Relaxed structures: P-4m2 Ga2AsP(001) [zincblende (100)] on I4/mmm SnF4(001)

2 cells of Ga2AsP(001) on 2 of SnF4(001), with [110] along [110]; the film is strained by +3.9% and +3.9% in the plane and −3.4% along its normal. The learned potential PET-MAD placed the film on the substrate, for up to three pairs of terminations. DFT then relaxed up to 6 Å on each side of the interface, with the rest of the substrate held and the rest of the film rigid, and the same atoms of each slab alone.

The interface (8 As, 40 F, 16 Ga, 8 P and 10 Sn atoms), relaxed in r2SCAN+rVV10:
82
Lattice="4.0647 4.0647 0 -4.0647 4.0647 0 0 0 53.76" pbc="T T F"
F -0.011 4.065 6.893
F 4.053 4.065 6.893
F -0.002 2.03 8.756
F -2.037 4.061 8.756
Sn -0.004 4.061 8.77
F 2.028 4.061 8.756
Sn 4.061 4.061 8.77
F -0.002 6.095 8.756
F -0.004 4.067 10.661
F 4.061 4.067 10.661
F -2.034 2.034 10.794
F 2.03 2.034 10.794
Sn -2.032 2.032 12.685
F 0 2.032 12.685
Sn 2.032 2.032 12.685
F -2.032 4.065 12.685
F 2.032 4.065 12.685
F 0 6.097 12.685
F 0 0 14.588
F -2.032 2.032 14.585
F 2.032 2.032 14.585
F 0 4.065 14.588
Sn 0 0 16.488
F 0 2.032 16.488
F -2.032 4.065 16.488
Sn 0 4.065 16.488
F 2.032 4.065 16.488
F 0 6.097 16.488
F 0 0 18.388
F -2.032 2.032 18.391
F 2.032 2.032 18.391
F 0 4.065 18.388
Sn -2.032 2.032 20.291
F 0 2.032 20.291
Sn 2.032 2.032 20.291
F -2.032 4.065 20.291
F 2.032 4.065 20.291
F 0 6.097 20.291
F 0.012 0.076 22.168
F 0.005 3.968 22.165
F -2.026 6.095 22.197
F 2.031 6.09 22.197
F 0.008 6.08 24.001
Sn 0.019 4.041 24.063
Sn -4.045 4.053 24.064
F -2.014 4.043 24.219
F 2.051 4.057 24.217
F 0.024 2.015 24.377
F 0.018 4.375 25.995
F 0.018 7.783 25.997
Ga 0.016 6.077 27.352
As -1.756 2.012 27.828
As 1.788 2.012 27.83
Ga -2.018 4.043 29.248
Ga 2.047 4.045 29.248
P 0.015 4.053 30.581
P 0.015 8.1 30.581
Ga 0.014 2.012 31.843
Ga 0.014 6.077 31.855
As -2.018 6.077 33.246
As 2.046 6.077 33.246
Ga -2.018 4.045 34.636
Ga 2.046 4.045 34.636
P 0.014 4.045 35.931
P 0.014 8.11 35.931
Ga 0.014 2.013 37.227
Ga 0.014 6.077 37.227
As -2.018 6.077 38.617
As 2.046 6.077 38.617
Ga -2.018 4.045 40.007
Ga 2.046 4.045 40.007
P 0.014 4.045 41.303
P 0.014 8.11 41.303
Ga 0.014 2.013 42.599
Ga 0.014 6.077 42.599
As -2.01 6.078 43.972
As 2.039 6.076 43.972
Ga -2.022 4.044 45.386
Ga 2.042 4.045 45.389
P 0.01 4.21 46.771
P 0.012 7.948 46.771
Ga 0.012 2.014 46.852

The strained slab of P-4m2 Ga2AsP(001) [zincblende (100)] alone (8 As, 16 Ga and 8 P atoms), relaxed in r2SCAN+rVV10:
32
Lattice="4.0647 4.0647 0 -4.0647 4.0647 0 0 0 33.6" pbc="T T F"
Ga 0.02 6.066 7.166
As -1.755 2.002 7.292
As 1.795 2.002 7.292
Ga -2.014 4.035 8.789
Ga 2.051 4.034 8.789
P 0.018 4.032 10.106
P 0.018 8.1 10.106
Ga 0.016 2.001 11.396
Ga 0.016 6.066 11.396
As -2.016 6.064 12.78
As 2.048 6.064 12.78
Ga -2.016 4.032 14.17
Ga 2.048 4.032 14.17
P 0.016 4.032 15.466
P 0.016 8.097 15.466
Ga 0.016 1.999 16.762
Ga 0.016 6.064 16.762
As -2.016 6.064 18.151
As 2.048 6.064 18.151
Ga -2.016 4.032 19.541
Ga 2.048 4.032 19.541
P 0.016 4.032 20.837
P 0.016 8.097 20.837
Ga 0.016 1.999 22.133
Ga 0.016 6.064 22.133
As -2.008 6.064 23.507
As 2.041 6.063 23.507
Ga -2.02 4.031 24.921
Ga 2.044 4.031 24.924
P 0.012 4.197 26.305
P 0.014 7.935 26.305
Ga 0.014 2.001 26.387

The interface (8 As, 40 F, 16 Ga, 8 P and 10 Sn atoms), relaxed in r2SCAN+rVV10:
82
Lattice="4.0647 4.0647 0 -4.0647 4.0647 0 0 0 53.76" pbc="T T F"
F -0.011 4.065 6.921
F 4.053 4.065 6.921
F -0.002 2.03 8.783
F -2.037 4.061 8.784
Sn -0.004 4.061 8.798
F 2.028 4.061 8.784
Sn 4.061 4.061 8.798
F -0.002 6.095 8.783
F -0.004 4.067 10.689
F 4.061 4.067 10.689
F -2.034 2.034 10.822
F 2.03 2.034 10.822
Sn -2.032 2.032 12.713
F 0 2.032 12.713
Sn 2.032 2.032 12.713
F -2.032 4.065 12.713
F 2.032 4.065 12.713
F 0 6.097 12.713
F 0 0 14.616
F -2.032 2.032 14.613
F 2.032 2.032 14.613
F 0 4.065 14.616
Sn 0 0 16.516
F 0 2.032 16.516
F -2.032 4.065 16.516
Sn 0 4.065 16.516
F 2.032 4.065 16.516
F 0 6.097 16.516
F 0 0 18.416
F -2.032 2.032 18.419
F 2.032 2.032 18.419
F 0 4.065 18.416
Sn -2.032 2.032 20.319
F 0 2.032 20.319
Sn 2.032 2.032 20.319
F -2.032 4.065 20.319
F 2.032 4.065 20.319
F 0 6.097 20.319
F -2.027 2.033 22.224
F 2.033 2.034 22.224
F 0.008 4.147 22.202
F 0.007 8.053 22.203
F 0.001 2.039 24.048
Sn -4.053 4.064 24.1
Sn 0.012 4.079 24.099
F -2.021 4.076 24.249
F 2.044 4.064 24.249
F 0.016 6.104 24.403
F 0.013 0.321 26.032
F 0.016 3.761 26.032
Ga 0.015 2.042 27.355
P -1.852 6.109 27.81
P 1.883 6.109 27.811
Ga -2.015 4.076 29.119
Ga 2.05 4.077 29.119
As -4.047 4.077 30.553
As 0.018 4.075 30.552
Ga 0.018 2.044 31.917
Ga 0.019 6.108 31.916
P -2.014 2.042 33.221
P -2.014 6.106 33.221
Ga -2.014 4.074 34.517
Ga 2.051 4.074 34.517
As -4.046 4.074 35.907
As 0.018 4.074 35.907
Ga 0.019 2.042 37.297
Ga 0.019 6.106 37.297
P -2.014 2.042 38.593
P -2.014 6.106 38.593
Ga -2.014 4.074 39.888
Ga 2.051 4.074 39.888
As -4.046 4.074 41.278
As 0.018 4.074 41.278
Ga 0.019 2.042 42.668
Ga 0.019 6.106 42.668
P -2.016 2.042 43.956
P -2.012 6.106 43.956
Ga -2.016 4.075 45.286
Ga 2.049 4.074 45.288
As 0.016 0.274 46.77
As 0.016 3.815 46.767
Ga 0.017 6.109 46.846

The strained slab of P-4m2 Ga2AsP(001) [zincblende (100)] alone (8 As, 16 Ga and 8 P atoms), relaxed in r2SCAN+rVV10:
32
Lattice="4.0647 4.0647 0 -4.0647 4.0647 0 0 0 33.6" pbc="T T F"
Ga 0.023 2.042 7.164
P -1.85 6.107 7.292
P 1.896 6.107 7.291
Ga -2.009 4.074 8.679
Ga 2.055 4.075 8.679
As -4.042 4.059 10.091
As 0.023 4.087 10.091
Ga 0.023 2.041 11.465
Ga 0.023 6.105 11.483
P -2.01 2.039 12.765
P -2.01 6.104 12.765
Ga -2.01 4.071 14.061
Ga 2.055 4.072 14.061
As -4.042 4.072 15.451
As 0.023 4.072 15.451
Ga 0.023 2.039 16.841
Ga 0.023 6.104 16.841
P -2.01 2.039 18.137
P -2.01 6.104 18.137
Ga -2.01 4.071 19.433
Ga 2.055 4.072 19.433
As -4.042 4.072 20.823
As 0.023 4.072 20.823
Ga 0.023 2.039 22.213
Ga 0.023 6.104 22.213
P -2.012 2.039 23.501
P -2.008 6.103 23.501
Ga -2.012 4.072 24.83
Ga 2.054 4.072 24.832
As 0.021 0.271 26.314
As 0.02 3.813 26.311
Ga 0.021 6.107 26.39
